Relaxed crystal structures

Zr4AlC3 (P63/mmc), relaxed in PBEsol:
{"group": "P6_3/mmc", "cell": {"a": 3.312, "c": 25.118}, "sites": [["Zr", "4e", 0, 0, 0.1557], ["Zr", "4f", "1/3", "2/3", 0.0518], ["Al", "2c", "1/3", "2/3", 0.25], ["C", "2a", 0, 0, 0], ["C", "4f", "1/3", "2/3", 0.6096]]}
